Relaxed surfaces of WP26LiIn26 (F-43m)

Miller indices refer to the conventional cell with roughly a = 17.7 Å. A slab's termination, or an adsorbate's site, needn't be the most stable one. Unless it was free, the lattice is the bulk crystal's, which may come from another functional.

A (110) slab (52 In, 2 Li, 52 P and 2 W atoms, net moment 2.1 μB), relaxed in r2SCAN+rVV10 with the first 54 atoms held:
108
Lattice="12.5074 0 0 0 17.6779 0 0 0 27.0349" pbc="T T F"
In 0 1.477 11.275
In 4.191 1.457 11.275
In 8.317 1.457 11.275
P 2.094 2.94 11.275
P 6.254 2.95 11.275
P 10.413 2.94 11.275
In 3.905 7.18 11.275
In 8.602 7.18 11.275
In 0 7.362 11.275
W 6.254 8.839 11.275
P 2.059 8.891 11.275
P 10.448 8.891 11.275
Li 0 13.258 11.275
In 4.118 13.353 11.275
In 8.39 13.353 11.275
P 1.976 14.654 11.275
P 6.254 14.728 11.275
P 10.532 14.654 11.275
P 4.12 11.802 13.335
P 8.387 11.802 13.335
P 0 11.863 13.251
In 2.125 16.168 13.267
In 6.254 16.22 13.338
In 10.382 16.168 13.267
P 0 17.626 13.334
P 4.166 0 13.363
P 8.341 0 13.363
In 6.254 4.325 13.411
In 2.083 4.419 13.358
In 10.425 4.419 13.358
P 0 5.899 13.369
P 4.194 5.876 13.409
P 8.313 5.876 13.409
In 1.992 10.349 13.4
In 10.516 10.349 13.4
In 6.254 10.498 13.624
In 0 1.659 15.18
In 4.262 1.51 15.404
In 8.245 1.51 15.404
P 2.088 8.839 15.441
P 10.42 8.839 15.441
In 0 13.164 15.393
In 4.171 13.258 15.446
In 8.337 13.258 15.446
P 2.06 14.715 15.395
P 6.254 14.738 15.435
P 10.448 14.715 15.395
P 2.134 2.963 15.469
P 10.374 2.963 15.469
In 4.129 7.329 15.537
In 8.379 7.329 15.537
In 0 7.382 15.466
P 6.254 8.787 15.47
P 6.254 3.024 15.553
In 0 2.229 7.812
P 0 12.066 8.856
P 4.182 0.251 8.977
P 8.325 0.251 8.977
P 0 6.125 9.011
P 4.153 6.075 8.972
P 8.354 6.075 8.972
P 4.069 12.043 9.045
P 8.438 12.043 9.045
P 0 17.644 9.167
In 6.254 11.037 9.522
In 2.06 4.823 9.592
In 10.447 4.823 9.592
In 1.927 10.793 9.595
In 10.58 10.793 9.595
In 6.254 16.646 9.629
In 6.254 4.867 9.661
In 2.265 16.517 9.703
In 10.242 16.517 9.703
P 4.131 17.532 17.342
P 8.376 17.532 17.342
In 2.091 4.512 17.545
In 10.417 4.512 17.545
P 0 11.754 17.53
P 4.165 11.782 17.524
P 8.342 11.782 17.524
In 6.254 16.154 17.535
In 1.778 16.359 17.458
In 10.729 16.359 17.458
P 4.277 5.761 17.57
P 8.23 5.761 17.57
P 0 5.924 17.586
In 2.088 10.287 17.603
In 6.254 10.305 17.642
In 10.419 10.287 17.603
Li 6.254 4.272 17.775
W 0 1.124 18.305
P 1.87 2.286 18.914
P 10.637 2.286 18.914
In 4.409 1.611 19.093
In 8.099 1.611 19.093
In 4.149 7.718 19.121
In 8.358 7.718 19.121
In 0 13.705 19.117
In 4.129 13.779 19.091
In 8.378 13.779 19.091
In 0 7.867 19.222
P 2.035 15.039 19.694
P 10.472 15.039 19.694
P 2.123 9.035 19.841
P 6.254 8.954 19.789
P 10.384 9.035 19.841
P 6.254 14.94 19.783
P 6.254 2.901 20.043

A (110) slab (52 In, 2 Li, 52 P and 2 W atoms), relaxed in r2SCAN+rVV10:
108
Lattice="12.5074 0 0 0 17.6779 0 0 0 25.6909" pbc="T T F"
P 0 11.738 7.128
P 0 0.088 7.432
P 4.158 0.106 7.39
P 8.35 0.106 7.39
P 4.166 5.925 7.431
P 8.342 5.925 7.431
P 0 5.956 7.41
P 4.028 11.88 7.452
P 8.48 11.88 7.452
In 6.254 10.993 7.9
In 1.921 10.566 8.043
In 10.586 10.566 8.043
In 2.051 4.682 8.095
In 10.456 4.682 8.095
In 2.097 16.509 8.115
In 10.41 16.509 8.115
In 6.254 16.569 8.064
In 6.254 4.704 8.165
Li 0 13.072 9.359
In 0 1.368 9.613
In 4.178 1.359 9.613
In 8.329 1.359 9.613
In 0 7.236 9.639
In 4.079 13.3 9.613
In 8.428 13.3 9.613
In 3.981 7.064 9.698
In 8.526 7.064 9.698
W 6.254 8.778 9.679
P 1.923 14.584 9.694
P 6.254 14.642 9.709
P 10.584 14.584 9.694
P 2.089 2.834 9.794
P 6.254 2.837 9.829
P 10.419 2.834 9.794
P 2.079 8.736 9.79
P 10.429 8.736 9.79
P 0 11.751 11.541
P 4.11 11.72 11.697
P 8.397 11.72 11.697
In 2.099 16.084 11.732
In 10.408 16.084 11.732
P 4.163 17.592 11.747
P 8.345 17.592 11.747
P 0 5.809 11.795
In 6.254 16.124 11.81
P 0 17.585 11.774
In 2.078 4.318 11.887
In 10.43 4.318 11.887
P 4.194 5.768 11.869
P 8.314 5.768 11.869
In 1.994 10.24 11.896
In 10.514 10.24 11.896
In 6.254 4.22 12.006
In 6.254 10.436 12.059
In 0 1.597 13.631
In 0 13.059 13.684
In 4.26 1.401 13.794
In 8.247 1.401 13.794
In 4.176 13.157 13.804
In 8.331 13.157 13.804
P 2.06 14.607 13.821
P 10.448 14.607 13.821
In 0 7.285 13.88
P 6.254 8.746 13.916
P 2.091 8.753 13.944
P 10.416 8.753 13.944
P 6.254 14.648 13.895
P 2.144 2.881 13.993
P 10.364 2.881 13.993
In 4.155 7.245 13.958
In 8.353 7.245 13.958
P 6.254 2.912 14.15
P 0 11.676 15.861
P 4.165 11.673 15.897
P 8.343 11.673 15.897
P 4.175 17.575 15.9
P 8.333 17.575 15.9
P 4.331 5.746 15.996
P 8.177 5.746 15.996
P 0 5.803 15.981
In 2.272 15.903 15.992
In 10.235 15.903 15.992
W 0 17.618 16.013
In 2.175 4.462 16.077
In 10.332 4.462 16.077
In 2.075 10.198 16.077
In 6.254 10.208 16.078
In 10.432 10.198 16.077
In 6.254 16.075 16.052
Li 6.254 4.232 16.331
In 0 13.543 17.526
In 4.332 1.727 17.647
In 8.175 1.727 17.647
In 0 7.73 17.626
In 4.157 7.67 17.575
In 8.351 7.67 17.575
In 4.202 13.521 17.596
In 8.305 13.521 17.596
In 0 2.155 17.791
P 2.226 3.042 18.238
P 10.281 3.042 18.238
P 2.096 8.945 18.301
P 6.254 8.927 18.258
P 10.412 8.945 18.301
P 2.088 14.764 18.26
P 6.254 14.795 18.281
P 10.42 14.764 18.26
P 6.254 2.898 18.563

A (100) slab (52 In, 2 Li, 52 P and 2 W atoms, net moment 0.5 μB), relaxed in r2SCAN+rVV10 with the first 54 atoms held:
108
Lattice="12.5074 0 0 0 12.5074 0 0 0 31.1167" pbc="T T F"
P 2.059 6.254 11.832
P 10.448 6.254 11.832
P 2.088 2.088 11.884
P 6.254 2.059 11.936
P 10.42 2.088 11.884
W 6.254 6.254 11.884
P 2.088 10.42 11.884
P 6.254 10.448 11.936
P 10.42 10.42 11.884
In 0 2.063 13.341
In 0 10.444 13.341
In 4.129 1.992 13.394
In 8.379 1.992 13.394
In 0 6.254 13.361
In 4.129 10.516 13.394
In 8.379 10.516 13.394
In 3.905 6.254 13.543
In 8.602 6.254 13.543
P 0 0 14.834
P 4.194 4.12 14.847
P 8.313 4.12 14.847
P 0 4.16 14.824
P 0 8.348 14.824
P 4.194 8.387 14.847
P 8.313 8.387 14.847
P 4.278 0 14.908
P 8.23 0 14.908
In 2.136 0 16.209
In 10.371 0 16.209
Li 6.254 0 16.303
In 2.083 4.171 16.303
In 10.425 4.171 16.303
In 2.083 8.337 16.303
In 10.425 8.337 16.303
In 6.254 4.118 16.398
In 6.254 8.39 16.398
P 6.254 1.976 17.699
P 6.254 10.532 17.699
P 2.134 2.06 17.76
P 10.374 2.06 17.76
P 2.094 6.254 17.783
P 6.254 6.254 17.773
P 10.413 6.254 17.783
P 2.134 10.448 17.76
P 10.374 10.448 17.76
In 0 2.349 19.064
In 0 10.159 19.064
In 4.262 2.125 19.213
In 8.245 2.125 19.213
In 0 6.254 19.246
In 4.262 10.382 19.213
In 8.245 10.382 19.213
In 4.191 6.254 19.265
In 8.317 6.254 19.265
In 0 2.078 7.272
In 0 10.429 7.272
In 4.806 2.027 7.532
In 7.701 2.027 7.532
In 4.806 10.48 7.532
In 7.701 10.48 7.532
Li 0 6.254 7.668
In 4.875 6.254 8.132
In 7.633 6.254 8.132
P 0 4.194 8.794
P 0 8.313 8.794
P 0 0 8.879
P 4.13 0 8.945
P 8.377 0 8.945
P 4.014 4.034 8.872
P 8.494 4.034 8.872
P 4.014 8.474 8.872
P 8.494 8.474 8.872
In 6.254 3.993 10.313
In 6.254 8.515 10.313
In 2.009 0 10.42
In 10.498 0 10.42
In 1.928 4.127 10.398
In 10.579 4.127 10.398
In 1.928 8.381 10.398
In 10.579 8.381 10.398
In 6.254 0 10.458
P 3.824 0 20.623
P 8.683 0 20.623
P 0 4.226 20.603
P 0 8.282 20.603
P 4.165 4.172 20.809
P 8.343 4.172 20.809
P 4.165 8.335 20.809
P 8.343 8.335 20.809
In 6.254 0 21.303
W 0 0 21.437
In 1.993 4.418 22.113
In 10.514 4.418 22.113
In 1.993 8.089 22.113
In 10.514 8.089 22.113
In 6.254 4.206 22.387
In 6.254 8.302 22.387
P 1.067 1.691 22.724
P 11.44 1.691 22.724
P 1.067 10.816 22.724
P 11.44 10.816 22.724
P 6.254 1.753 23.317
P 6.254 10.755 23.317
In 4.155 0 23.429
In 8.352 0 23.429
P 1.119 6.254 23.731
P 11.388 6.254 23.731
P 6.254 6.254 23.912
